Relaxed structures: amorphous SiO2/HfO2 with an oxide layer of 75% Cs and 25% Dy

Each slab has the added oxide between SiO2 below and HfO2 above. Learned potentials melted, quenched and relaxed it. DFT then relaxed only its middle, for up to 12 steps.

A slab (Cs6Dy2Hf24O102Si24), relaxed in r2SCAN:
158
Lattice="10.5 0 0 0 10.5 0 0 0 30" pbc="T T F"
O 7.549 8.555 5.103
O 10.416 8.448 5.24
O 9.002 6.321 5.284
O 5.518 10.246 5.447
O 6.22 2.295 5.635
Si 8.935 7.883 5.644
O 3.552 1.296 5.745
O 8.865 1.651 5.828
O 2.024 6.709 5.897
O 2.268 9.375 5.856
O 0.997 1.225 5.973
O 0.493 4.634 6.043
Si 5.123 1.172 6.125
O 8.237 4.099 6.094
Si 1.264 8.144 6.144
Si 6.49 9.203 6.182
Si 7.66 2.62 6.347
Si 9.44 5.14 6.313
Si 2.34 0.419 6.379
Si 10.136 1.412 6.798
Si 1.809 5.321 6.763
O 5.609 8.139 7.037
O 3.163 4.462 7.065
O 7.305 10.165 7.23
O 8.773 8.165 7.253
O 9.89 0.076 7.676
O 0.75 8.021 7.693
O 5.156 1.197 7.763
O 10.246 2.674 7.826
O 9.471 5.821 7.79
O 2.434 0.303 7.989
O 7.465 2.416 7.951
Si 8.641 9.618 7.955
O 1.423 5.681 8.316
O 5.323 3.706 8.463
Si 4.047 4.688 8.457
O 4.529 6.225 8.469
Si 0.167 6.698 8.489
Si 5.025 7.752 8.513
Si 6.013 2.256 8.66
O 3.753 8.69 8.93
Si 2.829 9.959 9.318
Si 10.461 2.373 9.457
O 8.388 9.53 9.527
O 6.201 7.962 9.642
O 1.008 3.507 9.871
O 3.349 4.543 9.912
O 0.562 0.972 9.961
O 10.204 7.089 9.957
O 3.715 0.526 10.182
O 6.166 1.893 10.199
O 1.655 9.4 10.243
O 9.08 2.567 10.31
Si 7.281 8.844 10.493
Si 2.194 3.914 10.863
Cs 7.177 5.001 10.883
Si 0.743 10.423 11.312
Si 9.775 7.612 11.447
O 8.126 7.815 11.407
O 6.603 10.015 11.357
Si 3.393 1.136 11.644
Si 6.316 1.092 11.616
O 2.936 2.687 11.606
Si 9.158 2.207 11.931
O 10.441 9.011 11.881
O 1.532 4.843 12.001
O 10.128 0.964 12.221
O 2.124 0.327 12.264
O 7.579 1.846 12.338
O 4.875 1.169 12.38
O 9.938 6.329 12.41
O 9.622 3.637 12.59
Si 0.158 4.928 12.97
Cs 2.437 7.594 14.258
O 0.491 4.996 14.482
Cs 2.395 2.632 14.823
O 4.204 8.257 16.141
O 4.33 1.368 16.277
O 4.131 4.481 16.447
Cs 8.906 3.085 16.467
Cs 9.457 8.594 16.756
Dy 4.994 6.525 17.208
Dy 5.045 9.973 17.185
Hf 4.989 2.905 17.354
O 6.56 4.615 17.422
O 6.702 1.457 17.493
O 6.674 8.206 17.482
Cs 1.592 4.84 17.787
O 3.422 2.57 18.716
O 3.374 6.948 18.791
O 0.556 2.474 18.901
O 0.512 7.151 18.903
O 3.322 10.018 18.885
O 0.766 10.028 19.085
O 8.407 10.005 19.063
O 5.818 3.002 19.313
Hf 7.028 4.768 19.334
O 5.832 6.508 19.275
O 5.906 10.028 19.264
Hf 2.025 1.193 19.415
O 8.408 3.276 19.419
O 8.392 6.281 19.412
Hf 2.05 8.357 19.444
Hf 7.196 1.243 19.465
Hf 7.164 8.248 19.476
Hf 10.018 2.878 20.575
Hf 10 6.68 20.575
Hf 9.818 10.02 20.61
Hf 4.4 3.066 20.728
O 3.388 4.765 20.669
Hf 4.397 6.487 20.689
Hf 4.551 10.032 20.75
O 8.744 1.24 20.857
O 8.726 8.305 20.869
O 3.365 1.252 20.953
O 0.202 4.78 20.973
O 3.371 8.31 20.989
O 0.774 1.235 21.126
O 5.934 1.229 21.146
O 0.768 8.314 21.139
O 5.918 8.298 21.134
O 5.953 4.763 21.156
O 4.765 3.026 22.798
O 10.018 3.03 22.788
O 4.767 6.523 22.797
O 10.018 6.522 22.787
O 4.771 10.023 22.796
O 10.021 10.022 22.787
O 2.045 3.018 22.989
O 7.292 3.022 22.992
O 2.045 6.518 22.991
O 7.294 6.521 22.993
O 2.048 10.018 22.986
O 7.295 10.021 22.988
Hf 0.935 1.267 23.271
Hf 6.183 1.27 23.281
Hf 0.932 4.768 23.274
Hf 6.18 4.772 23.283
Hf 0.935 8.267 23.272
Hf 6.183 8.271 23.281
Hf 3.516 3.017 24.382
Hf 8.77 3.021 24.375
Hf 3.517 6.517 24.382
Hf 8.771 6.519 24.376
Hf 3.518 10.017 24.379
Hf 8.771 10.019 24.373
O 10.065 1.273 24.741
O 10.064 4.773 24.748
O 10.065 8.27 24.744
O 2.371 1.266 24.803
O 4.813 1.271 24.753
O 7.626 1.27 24.802
O 2.37 4.766 24.804
O 4.811 4.772 24.756
O 7.623 4.771 24.806
O 2.371 8.269 24.803
O 4.813 8.27 24.752
O 7.625 8.272 24.804

A slab (Cs6Dy2Hf24O102Si24), relaxed in r2SCAN:
158
Lattice="10.5 0 0 0 10.5 0 0 0 30" pbc="T T F"
O 6.747 2.186 5.248
O 5.884 4.93 5.162
O 7.482 9.965 5.314
O 4.007 6.961 5.446
O 6.456 7.503 5.46
O 4.28 2.982 5.611
O 2.395 1.121 5.73
O 2.08 8.963 5.654
Si 5.82 3.424 5.817
O 1.711 3.65 5.814
O 1.597 6.34 5.783
Si 5.43 6.338 5.889
Si 7.099 0.85 6.114
Si 2.645 7.499 6.136
Si 7.484 8.54 6.126
O 9.919 5.189 6.233
O 8.898 7.745 6.172
Si 2.865 2.581 6.251
Si 1.023 4.974 6.425
Si 1.762 10.338 6.485
O 0.201 0.15 6.814
O 5.765 0.5 7.014
O 8.332 1.097 7.134
Si 9.241 6.435 7.063
O 6.34 3.605 7.358
O 5.428 6.012 7.504
O 2.886 7.628 7.74
O 7.07 8.876 7.674
O 7.943 5.783 7.754
Si 9.657 0.679 7.944
O 3.097 2.569 7.85
O 2.472 10.2 7.928
O 1.308 4.886 8.027
Si 6.574 5.019 8.141
O 10.321 6.966 8.184
Si 6.027 9.979 8.264
O 10.076 2.051 8.739
Si 3.154 8.936 8.662
O 4.735 9.194 8.792
Si 0.496 5.781 9.093
O 9.595 10.139 9.222
O 6.614 0.366 9.425
Si 3.173 2.628 9.465
O 9.972 4.624 9.584
O 6.471 4.809 9.736
Si 0.059 3.102 9.85
O 2.24 8.702 9.938
O 1.666 2.987 9.958
O 4.124 3.811 10.028
O 3.721 1.26 10.138
O 1.187 6.389 10.416
Si 9.546 9.865 10.846
Si 5.376 4.359 10.943
Si 6.983 0.418 10.98
Si 1.433 7.893 11.034
O 7.935 1.696 11.099
O 10.437 8.541 11.183
O 7.963 9.598 11.236
O 10.084 2.991 11.385
Cs 8.151 6.485 11.524
O 4.873 5.748 11.629
O 3.756 9.645 11.608
Si 4.081 0.726 11.656
O 10.025 0.503 11.91
O 5.707 0.601 11.901
Si 9.151 1.915 12.147
O 5.968 3.439 12.107
O 2.21 7.801 12.447
Cs 1.927 4.271 12.579
O 3.324 1.534 12.787
Si 3.57 8.727 12.917
O 4.88 7.801 13.138
Si 5.051 6.167 13.254
O 8.688 2.42 13.563
O 6.522 5.679 13.736
O 3.784 5.645 14.114
O 3.258 9.635 14.171
Dy 6.678 3.398 14.25
Hf 3.34 1.188 14.906
O 2.529 3.06 15.041
O 5.198 1.757 15.333
Cs 1.105 8.203 15.511
O 5.378 4.442 15.849
Hf 3.437 4.638 15.923
Cs 10.332 2.373 16.198
O 7.473 3.029 16.34
O 2.46 0.35 16.426
Cs 7.717 6.03 16.835
O 2.712 6.201 16.915
Hf 5.673 2.8 17.124
O 3.675 3.374 17.547
Cs 7.669 9.675 17.954
O 9.357 4.381 18.463
O 1.035 8.123 18.55
Dy 2.324 10.06 18.531
O 9.07 1.368 18.621
O 6.344 1.564 18.589
O 6.334 4.276 18.57
O 1.155 1.433 18.745
O 1.588 4.695 18.923
Hf 2.438 6.613 18.886
Hf 8.085 2.989 19.029
O 3.77 8.402 19.004
Hf 2.54 2.837 19.238
O 3.698 0.995 19.308
O 4.098 6.11 19.953
Hf 10.425 4.777 20.189
O 9.42 6.537 20.162
Hf 10.328 1.132 20.262
Hf 5.329 1.339 20.31
Hf 5.478 4.7 20.313
O 9.319 9.82 20.252
O 4.161 3.183 20.415
Hf 5.116 7.996 20.433
Hf 10.466 8.212 20.352
O 9.311 3.007 20.617
O 5.989 9.852 20.56
O 6.479 6.558 20.715
O 1.36 9.967 20.721
O 1.331 2.936 20.844
O 6.685 2.95 20.794
O 1.433 6.56 20.76
O 0.14 1.225 22.43
O 5.391 1.222 22.432
O 0.136 4.713 22.44
O 5.387 4.712 22.434
O 0.138 8.211 22.43
O 5.389 8.213 22.427
O 2.664 1.215 22.621
O 7.914 1.219 22.628
O 2.661 4.711 22.634
O 7.912 4.716 22.637
O 2.66 8.209 22.618
O 7.912 8.217 22.625
Hf 1.545 2.962 22.92
Hf 6.796 2.966 22.922
Hf 1.544 6.46 22.919
Hf 6.796 6.465 22.917
Hf 1.549 9.963 22.907
Hf 6.799 9.967 22.915
Hf 4.13 1.212 24.011
Hf 9.384 1.216 24.015
Hf 4.132 4.71 24.017
Hf 9.38 4.715 24.023
Hf 4.129 8.21 24.007
Hf 9.38 8.216 24.012
O 0.172 2.962 24.394
O 2.981 2.958 24.446
O 5.42 2.964 24.391
O 0.171 6.467 24.391
O 2.982 6.465 24.443
O 5.42 6.464 24.383
O 8.231 6.47 24.445
O 0.172 9.967 24.374
O 2.982 9.96 24.432
O 5.42 9.963 24.379
O 8.233 9.966 24.443
O 8.233 2.965 24.451

A slab (Cs6Dy2Hf24O102Si24), relaxed in r2SCAN:
158
Lattice="10.5 0 0 0 10.5 0 0 0 30" pbc="T T F"
O 0.84 8.941 5.199
O 9.098 7.178 5.441
O 5.346 7.885 5.518
O 3.725 9.862 5.462
O 8.989 4.465 5.704
O 6.382 10.398 5.653
O 1.665 0.791 5.766
O 8.192 1.866 5.859
O 2.261 3.598 5.93
O 4.191 5.452 5.895
O 6.791 5.821 5.919
Si 2.143 9.735 5.903
Si 9.937 8.491 5.978
Si 5.168 9.394 6.086
O 8.937 9.77 6.068
Si 8.383 5.905 6.188
Si 5.375 6.476 6.317
Si 7.77 0.373 6.367
Si 1.586 2.216 6.528
Si 9.028 3.075 6.556
O 0.037 2.566 6.734
Si 2.922 4.879 6.722
O 1.899 6.135 6.961
O 2.336 8.826 7.264
O 10.449 7.977 7.433
Si 1.474 7.513 7.741
O 5.347 9.317 7.715
O 8.534 5.994 7.813
O 2.355 1.893 7.915
O 5.153 6.781 7.914
O 7.542 0.557 7.962
O 8.458 3.424 8.054
O 3.437 4.273 8.153
Si 5.214 8.133 8.829
Si 8.52 4.809 8.924
O 9.787 1.697 8.983
Si 2.932 2.97 8.968
Si 8.345 0.95 9.304
O 1.543 7.267 9.322
O 3.901 8.447 9.685
O 1.535 3.304 9.757
Si 0.041 2.771 9.949
O 6.442 8.238 9.891
O 9.763 4.233 9.971
O 3.934 2.366 10.063
O 7.534 5.278 10.077
O 8.923 10.19 10.165
O 7.369 1.722 10.339
O 0.863 9.581 10.521
Si 1.132 7.968 10.736
Si 10.188 10.481 11.138
O 0.038 1.676 11.246
Si 3.702 8.923 11.227
O 3.576 0.015 11.344
O 10.453 7.164 11.395
Si 6.522 8.544 11.513
Si 3.821 1.636 11.593
Dy 8.805 5.944 11.743
O 2.452 8.01 11.707
Si 6.896 1.226 11.853
O 6.822 10.094 11.86
Cs 5.101 4.914 12.034
O 5.39 1.779 12.106
O 4.967 8.349 12.071
O 7.41 7.477 12.272
O 2.819 2.33 12.575
O 9.838 10.24 12.682
O 7.904 1.785 12.956
O 9.552 4.335 13.07
Dy 9.979 2.13 13.432
Cs 1.974 6.352 14.274
O 0.964 8.834 14.263
Si 10.201 9.749 14.277
Si 9.137 4.709 14.611
O 7.521 4.616 14.677
O 9.565 6.213 14.884
O 10.34 0.724 14.953
O 5.115 5.661 14.983
Cs 5.434 8.444 15.045
O 8.891 9.067 15.023
O 9.927 3.586 15.485
Si 6.423 5.23 15.77
Cs 7.216 1.099 16.001
Cs 3.48 3.305 16.026
Hf 9.212 7.594 16.308
Cs 2.408 10.259 16.258
O 7.169 6.59 16.477
O 6.215 4.005 16.825
O 0.517 7.446 16.926
O 1.258 2.058 17.555
Hf 10.333 3.337 17.588
O 8.619 2.465 17.921
O 8.533 8.358 18.117
O 2.948 5.354 18.157
O 0.299 5.083 18.431
O 8.214 5.231 18.432
O 2.561 8.554 18.389
Hf 1.622 6.824 18.528
O 3.581 1.483 18.595
Hf 6.875 7.038 18.604
O 5.347 8.193 18.576
Hf 6.763 3.735 18.794
O 6.669 1.68 19.106
O 5.661 5.55 19.095
O 10.384 0.149 19.472
Hf 1.698 1.602 19.506
O 10.464 2.824 19.685
Hf 8.764 1.587 19.823
Hf 3.846 4.934 19.886
O 0.093 7.149 19.933
Hf 3.883 8.789 19.882
Hf 9.437 8.901 19.916
Hf 9.453 5.356 19.963
Hf 4.858 1.431 20.076
O 5.237 3.457 20.146
O 2.575 3.317 20.395
O 8.08 3.543 20.422
O 2.948 6.829 20.368
O 8.007 6.959 20.363
O 5.277 10.093 20.371
O 8.047 10.261 20.441
O 2.577 10.448 20.446
O 9.166 1.639 22.043
O 9.169 5.125 22.043
O 9.164 8.627 22.043
O 3.917 1.628 22.052
O 3.919 5.134 22.05
O 3.916 8.63 22.051
O 1.392 1.632 22.238
O 6.64 1.632 22.238
O 1.395 5.133 22.242
O 6.643 5.131 22.236
O 1.389 8.632 22.237
O 6.638 8.632 22.239
Hf 2.512 3.381 22.534
Hf 7.763 3.381 22.529
Hf 2.511 6.883 22.535
Hf 7.758 6.882 22.525
Hf 2.509 10.382 22.534
Hf 7.755 10.382 22.526
Hf 5.177 1.63 23.634
Hf 10.424 1.631 23.627
Hf 5.179 5.13 23.632
Hf 10.424 5.129 23.629
Hf 5.174 8.63 23.634
Hf 10.422 8.63 23.626
O 3.888 3.383 24.004
O 9.135 3.383 24.004
O 3.885 6.883 24.007
O 9.133 6.878 23.995
O 3.883 10.38 24.005
O 9.132 10.383 23.991
O 1.077 3.379 24.057
O 6.33 3.38 24.056
O 1.074 6.882 24.059
O 6.328 6.88 24.055
O 1.072 10.381 24.055
O 6.325 10.381 24.058

A slab (Cs6Dy2Hf24O102Si24), relaxed in r2SCAN:
158
Lattice="10.5 0 0 0 10.5 0 0 0 30" pbc="T T F"
O 9.739 0.756 5.126
O 1.187 9.284 5.256
O 8.251 6.157 5.538
O 9.006 8.667 5.454
O 8.738 3.546 5.553
Si 10.173 9.781 5.712
O 2.245 6.961 5.913
O 3.973 8.956 5.855
O 6.047 0.08 5.971
Si 9.345 2.083 6.037
O 5.645 2.652 6.063
O 3.972 4.904 6.062
O 6.487 8.022 6.124
Si 2.411 8.58 6.128
Si 8.047 7.609 6.251
Si 8.325 4.835 6.475
Si 5.438 9.182 6.53
O 3.032 2.526 6.581
O 0.265 2.458 6.703
Si 4.377 3.445 6.694
Si 6.451 1.424 6.775
Si 2.793 5.747 6.841
O 8.058 1.578 6.897
Si 1.647 2.975 7.335
O 1.712 4.614 7.313
O 6.914 4.845 7.321
O 10.213 9.863 7.333
O 9.506 5.06 7.587
O 2.159 9.079 7.664
O 8.411 7.379 7.86
O 3.34 6.514 8.154
O 5.422 9.258 8.174
O 5.941 1.275 8.308
O 4.755 3.789 8.255
O 0.404 7.352 8.257
Si 0.667 8.96 8.277
Si 9.608 6.411 8.486
Si 6.05 4.673 8.702
O 1.731 2.239 8.764
Si 5.555 10.48 9.2
O 5.567 6.019 9.425
O 8.908 1.593 9.537
O 7.012 3.728 9.615
Si 3.981 6.465 9.669
O 0.252 9.717 9.666
O 4.234 0.366 9.998
O 9.548 5.959 10.019
Si 9.922 0.492 10.271
O 6.686 10.031 10.275
Si 1.523 2.575 10.352
Si 8.027 2.745 10.38
O 4.018 7.933 10.408
O 0.889 4.032 10.576
O 3.223 5.455 10.655
O 0.51 1.441 10.956
O 2.827 2.129 11.218
Si 10.107 4.894 11.193
O 8.975 3.687 11.253
Si 3.535 0.688 11.411
O 8.994 10.342 11.449
Si 7.412 0.229 11.543
O 7.19 1.835 11.451
O 2.675 9.821 11.758
Cs 7.219 7.014 11.93
Si 3.497 8.373 11.911
Si 3.353 5.601 12.366
O 2.621 7.183 12.532
O 4.582 0.856 12.646
O 10.166 5.614 12.567
O 4.907 5.815 12.639
O 4.728 8.771 12.915
O 6.901 10.16 12.94
O 2.606 4.505 13.208
Si 5.351 10.16 13.504
Cs 10.499 8.47 13.55
Cs 0.209 2.337 13.75
Cs 5.439 3.466 14.072
O 5.363 10.4 15.053
Cs 0.954 5.403 15.453
O 8.5 9.669 15.669
O 8.601 2.151 15.868
Dy 7.059 0.704 16.385
O 0.596 8.264 16.503
O 1.171 2.488 16.624
Cs 5.614 7.531 16.6
O 5.289 2.176 16.905
O 8.585 7.086 17.19
Hf 9.286 8.962 17.251
Dy 3.037 1.824 17.417
Hf 9.804 2.29 17.399
O 2.975 6.263 17.671
O 10.213 0.334 17.857
Hf 1.775 7.817 18.015
O 9.658 4.2 18.061
O 6.783 4.993 18.124
O 3.109 9.291 18.224
O 7.392 9.825 18.185
O 7.607 1.941 18.48
Hf 5.985 3.236 18.469
O 3.818 3.624 18.504
Hf 8.504 5.832 18.67
O 0.339 6.103 19.059
O 0.243 8.804 19.138
O 2.361 1.607 19.428
Hf 3.63 5.757 19.514
O 10.298 2.228 19.559
O 4.84 7.29 19.599
Hf 0.414 0.334 19.799
Hf 7.163 0.388 19.825
O 5.468 1.877 19.948
Hf 0.207 4.096 19.925
O 8.639 7.345 20.028
O 2.306 7.313 20.126
Hf 3.808 8.885 20.127
Hf 3.732 2.751 20.391
O 5.029 4.5 20.456
Hf 10.465 7.413 20.537
O 2.149 4.481 20.586
O 9.086 4.848 20.648
O 5.492 9.941 20.591
O 9.012 10.453 20.598
O 2.006 9.961 20.739
O 0.21 3.424 22.279
O 3.735 3.425 22.281
O 7.223 3.422 22.284
O 0.225 8.675 22.277
O 3.744 8.677 22.274
O 7.234 8.674 22.279
O 0.225 0.703 22.47
O 3.73 0.704 22.468
O 7.228 0.704 22.477
O 0.227 5.95 22.477
O 3.732 5.951 22.478
O 7.228 5.953 22.483
Hf 1.977 4.844 22.761
Hf 5.48 4.839 22.77
Hf 8.974 4.838 22.767
Hf 1.979 10.093 22.754
Hf 5.481 10.089 22.758
Hf 8.976 10.089 22.76
Hf 0.222 2.176 23.862
Hf 3.727 2.175 23.863
Hf 7.225 2.176 23.869
Hf 0.231 7.427 23.863
Hf 3.735 7.43 23.862
Hf 7.233 7.429 23.869
O 1.969 3.474 24.229
O 5.474 3.472 24.247
O 8.968 3.473 24.245
O 1.986 8.727 24.226
O 5.485 8.726 24.237
O 8.981 8.725 24.24
O 1.976 1.035 24.28
O 5.472 1.029 24.285
O 8.977 1.03 24.287
O 1.981 6.288 24.286
O 5.48 6.284 24.294
O 8.984 6.282 24.291

A slab (Cs6Dy2Hf24O102Si24), relaxed in r2SCAN:
158
Lattice="10.5 0 0 0 10.5 0 0 0 30" pbc="T T F"
O 8.508 2.124 5.291
O 2.84 7.321 5.341
O 8 7.351 5.302
O 0.157 7.94 5.258
O 0.565 1.267 5.445
O 5.884 2.443 5.53
O 5.411 6.386 5.506
O 2.162 9.77 5.455
O 3.276 1.653 5.662
O 7.429 4.682 5.659
O 9.048 9.944 5.656
Si 1.643 8.293 5.838
Si 9.534 1 5.924
Si 9.2 8.319 5.908
Si 7.337 3.072 5.964
Si 6.974 6.236 5.977
Si 1.981 0.748 6.071
Si 3.934 6.487 6.2
O 3.195 5.057 6.425
Si 4.66 1.943 6.48
O 4.979 0.571 7.296
O 1.437 8.235 7.435
O 9.583 1.3 7.527
O 9.196 7.953 7.511
O 7.467 2.858 7.572
O 4.41 3.12 7.569
O 7.012 6.582 7.579
O 4.149 7.168 7.642
O 1.915 0.639 7.716
Si 3.121 4.091 7.713
O 1.792 3.168 7.845
O 7.395 0.229 8.142
Si 8.22 1.629 8.33
Si 5.835 0.018 8.549
Si 8.152 7.243 8.539
Si 1.863 1.843 8.808
O 9.079 5.804 8.758
Si 1.523 9.029 8.82
O 5.555 8.955 8.885
O 3.017 5.028 9.036
Si 4.332 7.897 9.051
O 3.015 8.799 9.397
O 0.347 9.525 9.619
O 3.193 2.008 9.75
O 8.497 2.143 9.794
O 5.7 0.903 9.904
O 0.677 1.781 9.888
O 7.867 7.296 10.148
O 4.491 6.776 10.24
Si 8.887 5.913 10.346
Si 3.421 5.538 10.514
O 8.223 4.586 11.035
O 10.232 6.306 11.057
Si 3.45 2.662 11.239
Si 8.378 2.963 11.165
O 4.058 4.194 11.208
Si 5.968 1.162 11.496
Si 0.658 1.873 11.519
O 2.275 6.11 11.493
O 7.001 2.399 11.807
O 9.784 2.653 11.943
O 1.987 2.75 11.947
O 9.129 9.717 11.925
O 4.506 1.712 12.029
Si 0.86 6.728 12.141
O 1.032 8.351 12.124
O 6.47 10.296 12.181
O 0.879 0.486 12.291
Si 0.084 9.593 12.631
Si 7.896 9.873 13.015
Cs 5.297 7.218 13.543
O 0.368 6.213 13.564
O 7.722 8.457 13.741
O 8.186 0.605 13.986
O 10.428 9.425 14.248
Dy 9.567 7.449 14.954
Cs 2.466 0.06 15.108
Cs 9.502 3.946 15.133
Cs 5.963 4.14 15.462
Cs 2.392 4.824 15.561
Cs 5.887 10.326 15.581
Dy 9.295 0.479 15.925
O 0.448 1.731 16.195
O 4.199 2.028 16.211
O 7.912 6.909 16.185
O 4.294 6.819 16.322
O 7.801 1.969 16.383
O 0.469 6.819 16.42
O 9.425 8.805 17.81
O 2.418 0.628 17.953
Hf 7.68 7.5 18.033
O 5.948 8.722 17.977
O 9.356 0.842 18.13
O 5.973 0.866 18.14
Hf 4.143 1.927 18.109
O 2.372 3.239 18.079
O 5.871 3.385 18.111
O 9.541 3.391 18.097
Hf 4.375 7.344 18.143
Hf 0.728 1.889 18.226
O 2.422 8.25 18.199
Hf 0.5 7.374 18.287
Hf 7.629 2.095 18.358
O 6.27 6.228 18.679
O 9.119 6.342 18.867
O 3.906 5.639 19.172
O 0.965 5.657 19.232
Hf 5.748 4.583 19.638
Hf 9.606 4.577 19.63
Hf 2.458 9.831 19.588
Hf 2.434 4.39 19.687
Hf 5.921 9.975 19.654
Hf 9.382 9.97 19.663
O 0.705 0.508 19.783
O 4.131 0.501 19.784
O 7.679 0.673 19.95
O 7.684 3.639 20.005
O 7.713 8.581 20.021
O 0.678 3.236 20.132
O 4.174 3.255 20.125
O 0.556 8.515 20.084
O 4.254 8.502 20.094
O 2.43 4.455 21.766
O 5.928 4.461 21.764
O 9.429 4.455 21.761
O 2.431 9.703 21.765
O 5.929 9.71 21.762
O 9.426 9.706 21.762
O 2.428 1.926 21.958
O 5.928 1.933 21.956
O 9.429 1.929 21.958
O 2.428 7.176 21.959
O 5.928 7.183 21.962
O 9.429 7.178 21.953
Hf 0.68 3.043 22.247
Hf 4.178 3.046 22.247
Hf 7.679 3.047 22.245
Hf 0.679 8.292 22.244
Hf 4.177 8.295 22.249
Hf 7.679 8.297 22.245
Hf 2.428 0.456 23.349
Hf 5.928 0.46 23.346
Hf 9.427 0.458 23.347
Hf 9.428 5.709 23.345
Hf 2.428 5.706 23.351
Hf 5.928 5.71 23.35
O 0.678 4.413 23.719
O 4.179 4.414 23.722
O 7.679 4.415 23.718
O 0.677 9.662 23.716
O 4.179 9.664 23.722
O 7.678 9.665 23.72
O 0.678 1.604 23.777
O 4.178 1.606 23.773
O 7.677 1.607 23.771
O 0.675 6.855 23.773
O 4.176 6.855 23.777
O 7.681 6.857 23.772

A slab (Cs6Dy2Hf24O102Si24), relaxed in r2SCAN:
158
Lattice="10.5 0 0 0 10.5 0 0 0 30" pbc="T T F"
O 2.934 7.616 5.069
O 2.021 5.082 5.223
O 2.283 10.496 5.437
O 10.009 3.853 5.588
O 4.697 5.555 5.627
O 1.854 2.555 5.843
O 7.084 4.106 5.844
Si 3.159 6.142 5.753
Si 1.091 3.98 6.021
Si 2.674 8.983 5.951
O 6.705 0.15 6.202
Si 2.622 1.268 6.421
O 4.266 1.364 6.409
Si 8.585 3.684 6.435
O 9.384 10.019 6.398
Si 6.032 5.204 6.517
O 4.204 9.258 6.529
Si 5.177 0.056 6.808
O 8.49 2.088 6.778
O 6.965 6.523 6.771
O 1.292 8.655 6.783
Si 8.154 0.487 6.929
O 9.471 7.399 7.001
Si 10.236 8.835 7.194
O 2.877 6.383 7.34
O 1.141 4.42 7.588
O 8.774 4.814 7.615
Si 8.352 6.4 7.633
O 2.164 1.002 7.981
O 5.543 4.683 7.991
Si 2.068 5.465 8.404
O 5.476 10.496 8.371
O 8.065 0.122 8.507
O 10.206 9.215 8.775
O 5.323 2.482 8.955
O 3.193 4.515 9.137
O 7.913 6.791 9.111
Si 4.743 3.978 9.206
O 1.056 6.361 9.268
Si 2.274 0.882 9.61
Si 5.269 1.002 9.639
Si 9.101 10.031 9.632
O 1.517 2.268 10.076
O 1.868 9.892 10.105
O 3.773 0.987 10.222
O 9.849 0.573 10.603
Cs 8.129 3.861 10.598
Si 8.012 7.437 10.582
O 8.242 9.021 10.559
O 6.326 0.78 10.846
O 5.13 4.202 10.775
Si 0.513 6.402 10.818
O 3.986 8.357 10.802
O 9.413 6.729 11.103
O 0.575 4.772 11.155
Si 1.309 3.305 11.322
O 6.55 7.143 11.264
Si 2.463 8.909 11.316
O 1.441 7.55 11.463
Si 4.972 7.476 11.758
O 2.747 3.718 11.898
O 4.089 6.139 11.982
Si 4.159 4.526 12.09
Si 9.887 1.061 12.196
O 8.37 1.629 12.314
O 0.362 2.403 12.299
Si 6.876 0.995 12.401
O 2.562 9.659 12.673
O 7.096 10.017 13.135
O 6.038 2.063 13.184
O 5.144 8.194 13.189
O 10.184 0.027 13.347
O 4.597 4.103 13.526
Cs 2.99 1.497 14.126
Si 6.048 9.161 14.113
O 8.115 4.199 14.51
O 9.475 7.106 14.523
Hf 6.218 3.594 14.655
Dy 9.1 9.139 14.73
O 5.188 10.218 14.915
Cs 2.557 8.206 15.049
O 6.987 8.227 15.072
O 6.005 5.593 15.254
Hf 7.927 6.046 15.252
O 6.214 2.244 16.02
Cs 9.807 2.038 16.36
Cs 0.752 5.661 16.639
O 9.721 9.468 16.672
Hf 5.539 0.438 16.837
O 3.881 6.041 17.155
O 7.87 5.993 17.195
Dy 5.639 7.263 17.204
O 4.4 9.217 17.208
O 7.209 10.321 17.573
O 4.215 1.586 17.771
Hf 8.927 9.457 18.509
O 2.038 4.11 18.735
O 9.899 7.494 18.742
O 2.077 7.732 18.666
O 9.7 4.486 18.792
O 9.565 0.842 18.856
Cs 7.287 2.709 18.913
Hf 3.396 5.9 19.047
O 7.334 7.907 18.964
Hf 3.241 9.453 18.954
O 2.055 0.618 19.098
Hf 3.173 2.455 19.22
Hf 8.552 6.099 19.211
O 4.711 7.475 19.208
O 4.614 4.415 19.707
O 4.911 10.134 19.887
Hf 0.809 7.696 20.333
O 10.274 9.408 20.285
Hf 0.486 4.247 20.358
Hf 0.202 0.885 20.524
Hf 6.026 8.44 20.47
O 1.99 5.886 20.612
O 1.659 2.532 20.72
O 7.272 5.402 20.721
O 2.59 8.951 20.814
O 4.208 2.111 20.857
O 9.859 6.023 20.907
O 7.253 10.022 20.864
O 9.621 2.608 20.985
Hf 5.517 4.604 21.563
Hf 5.573 0.739 21.655
O 4.611 6.462 21.714
O 6.541 2.775 21.814
O 7.092 7.688 22.054
O 1.525 0.507 22.28
O 5.052 9.199 22.282
O 9.536 0.482 22.404
O 1.16 4.363 22.406
O 1.379 7.623 22.42
Hf 2.736 2.371 22.542
Hf 8.342 2.228 22.695
O 3.784 4.189 22.695
Hf 2.679 5.984 22.72
Hf 8.375 6.051 22.66
O 9.421 7.841 22.658
Hf 2.967 9.408 22.729
O 9.031 4.147 22.899
O 3.963 0.831 22.967
O 7.035 0.644 23.063
Hf 8.038 9.35 23.065
O 6.466 5.563 23.44
Hf 5.593 7.427 23.519
O 3.597 7.574 23.78
Hf 0.343 0.58 23.993
Hf 0.167 4.196 24.1
Hf 0.282 7.733 24.119
O 1.555 2.412 24.205
O 9.551 2.23 24.387
O 1.548 5.838 24.428
O 9.572 6.021 24.44
O 1.636 9.459 24.359
O 6.868 8.554 24.47
O 9.609 9.491 24.544
